Relaxed structures from a DFT study of CH adsorbed on Co/Si-terminated CoSi(100) precovered with 12.8 Si per nm²

They can include metastable forms and reference structures, such as a clean host or a free molecule. Learned potentials proposed many of the starting structures, and made any amorphous part.

A slab (CCo48HSi63), relaxed in rev-vdW-DF2 with the first 48 atoms held:
113
Lattice="12.4992 0 0 -3.1248 9.3744 0 0 0 25" pbc="T T F"
Co 0 2.219 6
Co 6.25 2.219 6
Co 3.125 5.344 6
Co 9.374 5.344 6
Co 0 8.469 6
Co 6.25 8.469 6
Si 0.983 0 6.055
Si 7.232 0 6.055
Si 4.107 3.125 6.055
Si 10.357 3.125 6.055
Si 0.983 6.25 6.055
Si 7.232 6.25 6.055
Si 4.687 0.58 6.874
Si 10.937 0.58 6.874
Co 2.468 1.562 6.929
Co 8.718 1.562 6.929
Si 1.562 3.704 6.874
Si 7.812 3.704 6.874
Co -0.657 4.687 6.929
Co 5.593 4.687 6.929
Si -1.562 6.829 6.874
Si 4.687 6.829 6.874
Co 2.468 7.812 6.929
Co 8.718 7.812 6.929
Co 4.687 2.468 8.21
Co 10.937 2.468 8.21
Co 1.562 5.593 8.21
Co 7.812 5.593 8.21
Co -1.562 8.718 8.21
Co 4.687 8.718 8.21
Si 0.58 1.562 8.264
Si 6.829 1.562 8.264
Si 3.704 4.687 8.264
Si 9.954 4.687 8.264
Si 0.58 7.812 8.264
Si 6.829 7.812 8.264
Co 5.344 0 9.139
Co 11.594 0 9.139
Si 3.125 0.983 9.084
Si 9.374 0.983 9.084
Co 2.219 3.125 9.139
Co 8.469 3.125 9.139
Si 0 4.107 9.084
Si 6.25 4.107 9.084
Co -0.906 6.25 9.139
Co 5.344 6.25 9.139
Si 3.125 7.232 9.084
Si 9.374 7.232 9.084
Co 0.028 2.216 10.411
Co 6.233 2.224 10.427
Co 3.159 5.346 10.42
Co 9.364 5.353 10.422
Co -0.004 8.482 10.428
Co 6.276 8.46 10.418
Si 0.984 0 10.511
Si 4.103 3.126 10.524
Si 10.361 3.134 10.452
Si 7.227 6.245 10.511
Si 0.994 6.265 10.461
Si 4.111 9.37 10.467
Si 4.675 0.564 11.314
Si 10.963 0.571 11.281
Co 8.714 1.555 11.3
Si 1.588 3.706 11.279
Si 7.791 3.678 11.305
Co -0.654 4.701 11.287
Si -1.576 6.817 11.3
Si 4.725 6.809 11.303
Co 2.479 7.816 11.311
Co 2.457 1.561 11.414
Co 5.571 4.678 11.438
Co 8.71 7.81 11.398
Co 10.963 2.471 12.531
Co 1.615 5.604 12.548
Co 7.836 5.507 12.64
Co 4.737 8.696 12.568
Co 4.69 2.384 12.688
Co -1.547 8.63 12.661
Si 6.862 1.524 12.775
Si 0.58 1.571 12.791
Si 3.725 4.692 12.845
Si 9.984 4.652 12.765
Si 0.622 7.78 12.8
Si 6.849 7.814 12.789
Si 9.445 0.923 13.401
Si 0.044 4.065 13.378
Si 3.21 7.172 13.432
Co 8.518 3.018 13.505
Co -0.878 6.154 13.512
Co 2.278 9.284 13.53
Co 11.607 0.01 13.596
Si 3.164 0.906 13.636
Co 2.177 3.132 13.567
Si 9.405 7.148 13.607
Si 6.298 4.001 13.656
Co 5.409 6.25 13.745
Si 7.837 5.896 14.965
Si -1.433 9.013 15.016
Si 4.89 2.666 15.078
Si 8.402 1.734 15.536
Si 9.131 3.977 15.526
Si -1.049 4.871 15.514
Si -0.226 7.077 15.549
Si 2.063 7.934 15.479
Si 10.271 0.111 15.614
Si 6.138 0.743 15.6
Si 0.778 3.167 15.571
Si 2.993 3.929 15.617
Si 3.895 6.129 15.639
Si -0.077 0.957 15.664
Si 6.182 7.333 15.781
C 4.906 6.885 16.932
H 4.613 7.275 17.907

A slab (CCo48HSi63), relaxed in rev-vdW-DF2 with the first 48 atoms held:
113
Lattice="12.4992 0 0 -3.1248 9.3744 0 0 0 25" pbc="T T F"
Co 0 2.219 6
Co 6.25 2.219 6
Co 3.125 5.344 6
Co 9.374 5.344 6
Co 0 8.469 6
Co 6.25 8.469 6
Si 0.983 0 6.055
Si 7.232 0 6.055
Si 4.107 3.125 6.055
Si 10.357 3.125 6.055
Si 0.983 6.25 6.055
Si 7.232 6.25 6.055
Si 4.687 0.58 6.874
Si 10.937 0.58 6.874
Co 2.468 1.562 6.929
Co 8.718 1.562 6.929
Si 1.562 3.704 6.874
Si 7.812 3.704 6.874
Co -0.657 4.687 6.929
Co 5.593 4.687 6.929
Si -1.562 6.829 6.874
Si 4.687 6.829 6.874
Co 2.468 7.812 6.929
Co 8.718 7.812 6.929
Co 4.687 2.468 8.21
Co 10.937 2.468 8.21
Co 1.562 5.593 8.21
Co 7.812 5.593 8.21
Co -1.562 8.718 8.21
Co 4.687 8.718 8.21
Si 0.58 1.562 8.264
Si 6.829 1.562 8.264
Si 3.704 4.687 8.264
Si 9.954 4.687 8.264
Si 0.58 7.812 8.264
Si 6.829 7.812 8.264
Co 5.344 0 9.139
Co 11.594 0 9.139
Si 3.125 0.983 9.084
Si 9.374 0.983 9.084
Co 2.219 3.125 9.139
Co 8.469 3.125 9.139
Si 0 4.107 9.084
Si 6.25 4.107 9.084
Co -0.906 6.25 9.139
Co 5.344 6.25 9.139
Si 3.125 7.232 9.084
Si 9.374 7.232 9.084
Si 7.24 0.006 10.449
Co 0.026 2.217 10.422
Co 6.241 2.226 10.423
Co 3.152 5.339 10.415
Co 9.374 5.358 10.429
Co -0.019 8.477 10.428
Co 6.284 8.466 10.41
Si 4.103 3.121 10.515
Si 10.364 3.141 10.464
Si 7.237 6.25 10.505
Si 0.984 6.256 10.461
Si -2.149 9.37 10.527
Si 4.669 0.561 11.3
Si 10.964 0.579 11.289
Co 8.726 1.562 11.292
Si 1.587 3.697 11.29
Si 7.805 3.68 11.303
Co -0.656 4.7 11.308
Si -1.577 6.812 11.326
Si 4.724 6.814 11.28
Co 2.466 7.811 11.29
Co 2.454 1.555 11.423
Co 5.577 4.681 11.41
Co 8.706 7.812 11.426
Co 4.73 8.71 12.526
Co 10.974 2.485 12.558
Co 7.829 5.506 12.628
Co 1.599 5.596 12.551
Co 4.702 2.38 12.662
Co -1.572 8.623 12.696
Si 6.87 1.522 12.77
Si 0.588 1.563 12.819
Si 3.722 4.696 12.804
Si 9.998 4.656 12.828
Si 0.604 7.779 12.787
Si 6.839 7.829 12.792
Si 9.427 0.942 13.406
Si 0.059 4.062 13.413
Si 3.199 7.172 13.377
Co 8.507 3.028 13.525
Co 2.28 9.267 13.476
Co 11.575 0.011 13.618
Si 3.188 0.897 13.632
Co 2.237 3.134 13.592
Si 6.306 4.004 13.603
Co -0.855 6.161 13.579
Co 5.379 6.261 13.634
Si 9.407 7.117 13.666
Si 4.888 2.743 15.029
Si 7.777 5.85 14.963
Si -1.356 9.003 15.054
Si 6.09 0.794 15.501
Si 8.307 1.641 15.545
Si 2.198 7.985 15.506
Si 10.208 0.064 15.606
Si -0.074 0.935 15.646
Si 0.913 3.163 15.583
Si -0.749 4.969 15.63
Si 3.961 6.269 15.578
Si -0.026 7.153 15.605
Si 8.842 3.872 15.701
Si 3.082 4.02 15.665
Si 6.097 7.237 15.71
C 10.407 4.157 16.502
H 10.678 3.559 17.38

A slab (CCo48HSi63), relaxed in rev-vdW-DF2 with the first 48 atoms held:
113
Lattice="12.4992 0 0 -3.1248 9.3744 0 0 0 25" pbc="T T F"
Co 0 2.219 6
Co 6.25 2.219 6
Co 3.125 5.344 6
Co 9.374 5.344 6
Co 0 8.469 6
Co 6.25 8.469 6
Si 0.983 0 6.055
Si 7.232 0 6.055
Si 4.107 3.125 6.055
Si 10.357 3.125 6.055
Si 0.983 6.25 6.055
Si 7.232 6.25 6.055
Si 4.687 0.58 6.874
Si 10.937 0.58 6.874
Co 2.468 1.562 6.929
Co 8.718 1.562 6.929
Si 1.562 3.704 6.874
Si 7.812 3.704 6.874
Co -0.657 4.687 6.929
Co 5.593 4.687 6.929
Si -1.562 6.829 6.874
Si 4.687 6.829 6.874
Co 2.468 7.812 6.929
Co 8.718 7.812 6.929
Co 4.687 2.468 8.21
Co 10.937 2.468 8.21
Co 1.562 5.593 8.21
Co 7.812 5.593 8.21
Co -1.562 8.718 8.21
Co 4.687 8.718 8.21
Si 0.58 1.562 8.264
Si 6.829 1.562 8.264
Si 3.704 4.687 8.264
Si 9.954 4.687 8.264
Si 0.58 7.812 8.264
Si 6.829 7.812 8.264
Co 5.344 0 9.139
Co 11.594 0 9.139
Si 3.125 0.983 9.084
Si 9.374 0.983 9.084
Co 2.219 3.125 9.139
Co 8.469 3.125 9.139
Si 0 4.107 9.084
Si 6.25 4.107 9.084
Co -0.906 6.25 9.139
Co 5.344 6.25 9.139
Si 3.125 7.232 9.084
Si 9.374 7.232 9.084
Co 0.021 2.211 10.413
Co 6.244 2.233 10.439
Co 3.159 5.333 10.409
Co 9.357 5.348 10.44
Si 0.989 6.254 10.446
Co -0.012 8.475 10.424
Co 6.282 8.467 10.414
Si 7.242 0.021 10.456
Si 4.109 3.117 10.513
Si 10.358 3.139 10.465
Si 7.231 6.241 10.522
Si -2.143 9.371 10.507
Si 4.677 0.558 11.302
Si 10.961 0.588 11.271
Co 8.703 1.605 11.331
Si 1.586 3.691 11.27
Si 7.796 3.699 11.338
Co -0.667 4.69 11.303
Si -1.573 6.81 11.307
Si 4.717 6.822 11.269
Co 2.469 7.814 11.283
Co 2.462 1.553 11.409
Co 5.591 4.674 11.424
Co 8.705 7.81 11.415
Co 1.601 5.582 12.519
Co 4.719 8.724 12.538
Co 10.958 2.485 12.568
Co 4.689 2.363 12.682
Co 7.796 5.495 12.716
Co -1.549 8.643 12.668
Si 6.851 1.529 12.789
Si 0.581 1.567 12.783
Si 9.972 4.648 12.817
Si 3.704 4.662 12.79
Si 0.614 7.773 12.757
Si 6.824 7.798 12.797
Si 9.453 0.912 13.367
Si 0.076 4.046 13.386
Si 3.188 7.149 13.354
Co -0.819 6.146 13.517
Co 2.267 9.238 13.507
Co 11.577 0.022 13.562
Si 3.181 0.882 13.626
Co 2.21 3.107 13.569
Co 5.309 6.224 13.561
Si 9.464 7.209 13.59
Si 6.273 4.025 13.666
Co 8.497 3.004 13.75
Si 4.931 2.647 15.047
Si 8.222 5.979 15.058
Si -1.346 9.019 15.053
Si 8.323 1.211 15.523
Si 0.913 3.039 15.545
Si 9.601 4.216 15.511
Si 3.982 6.136 15.531
Si -0.092 7.096 15.495
Si 2.166 7.844 15.499
Si 7.162 9.146 15.504
Si 6.038 0.64 15.602
Si -0.682 4.862 15.623
Si 6.197 6.941 15.623
Si -0.111 0.841 15.655
Si 3.082 3.895 15.655
C 8.425 2.942 15.976
H 7.488 3.332 16.4

A slab (CCo48HSi63), relaxed in rev-vdW-DF2 with the first 48 atoms held:
113
Lattice="12.4992 0 0 -3.1248 9.3744 0 0 0 25" pbc="T T F"
Co 0 2.219 6
Co 6.25 2.219 6
Co 3.125 5.344 6
Co 9.374 5.344 6
Co 0 8.469 6
Co 6.25 8.469 6
Si 0.983 0 6.055
Si 7.232 0 6.055
Si 4.107 3.125 6.055
Si 10.357 3.125 6.055
Si 0.983 6.25 6.055
Si 7.232 6.25 6.055
Si 4.687 0.58 6.874
Si 10.937 0.58 6.874
Co 2.468 1.562 6.929
Co 8.718 1.562 6.929
Si 1.562 3.704 6.874
Si 7.812 3.704 6.874
Co -0.657 4.687 6.929
Co 5.593 4.687 6.929
Si -1.562 6.829 6.874
Si 4.687 6.829 6.874
Co 2.468 7.812 6.929
Co 8.718 7.812 6.929
Co 4.687 2.468 8.21
Co 10.937 2.468 8.21
Co 1.562 5.593 8.21
Co 7.812 5.593 8.21
Co -1.562 8.718 8.21
Co 4.687 8.718 8.21
Si 0.58 1.562 8.264
Si 6.829 1.562 8.264
Si 3.704 4.687 8.264
Si 9.954 4.687 8.264
Si 0.58 7.812 8.264
Si 6.829 7.812 8.264
Co 5.344 0 9.139
Co 11.594 0 9.139
Si 3.125 0.983 9.084
Si 9.374 0.983 9.084
Co 2.219 3.125 9.139
Co 8.469 3.125 9.139
Si 0 4.107 9.084
Si 6.25 4.107 9.084
Co -0.906 6.25 9.139
Co 5.344 6.25 9.139
Si 3.125 7.232 9.084
Si 9.374 7.232 9.084
Co 0.021 2.211 10.422
Co 6.244 2.226 10.42
Co 3.157 5.344 10.412
Co 9.361 5.351 10.424
Co -0.019 8.473 10.417
Co 6.292 8.477 10.423
Si 7.245 0.008 10.452
Si 4.108 3.129 10.505
Si 10.359 3.121 10.472
Si 0.988 6.253 10.452
Si 7.231 6.257 10.524
Si -2.152 9.372 10.518
Si 4.659 0.561 11.291
Si 10.977 0.569 11.318
Co 8.73 1.567 11.316
Si 1.596 3.685 11.286
Si 7.792 3.7 11.308
Co -0.654 4.679 11.297
Si -1.584 6.805 11.303
Si 4.727 6.827 11.282
Co 2.47 7.811 11.287
Co 2.446 1.554 11.409
Co 5.586 4.695 11.402
Co 8.699 7.811 11.437
Co 1.608 5.584 12.53
Co 4.726 8.713 12.526
Co 4.703 2.4 12.632
Co 10.962 2.461 12.586
Si 6.838 1.532 12.722
Si 9.977 4.664 12.748
Co 7.814 5.521 12.686
Co -1.556 8.619 12.652
Si 0.593 1.572 12.832
Si 3.725 4.715 12.785
Si 0.607 7.766 12.753
Si 6.871 7.823 12.866
Si 9.419 0.883 13.439
Si 0.082 4.045 13.397
Si 3.183 7.179 13.388
Co 8.481 3.053 13.527
Co -0.843 6.138 13.491
Co 2.234 9.269 13.466
Si 3.176 0.879 13.604
Co 2.274 3.139 13.622
Co 5.331 6.287 13.619
Co 11.645 0.032 13.731
Si 6.28 4.046 13.656
Si 9.42 7.117 13.669
Si 4.654 2.805 14.97
Si -1.466 8.986 14.984
Si 8.029 5.722 15.108
Si 7.998 1.584 15.255
Si 9.514 3.701 15.492
Si -0.885 4.86 15.529
Si -0.173 7.09 15.504
Si 2.103 7.951 15.493
Si 5.784 0.825 15.554
Si 0.89 3.139 15.583
Si 4.021 6.388 15.621
Si 6.271 7.34 15.566
Si 10.264 0.404 15.708
Si 2.98 4.198 15.693
Si 0.055 0.896 16.003
C 9.392 2.055 16.459
H 9.352 2.024 17.556
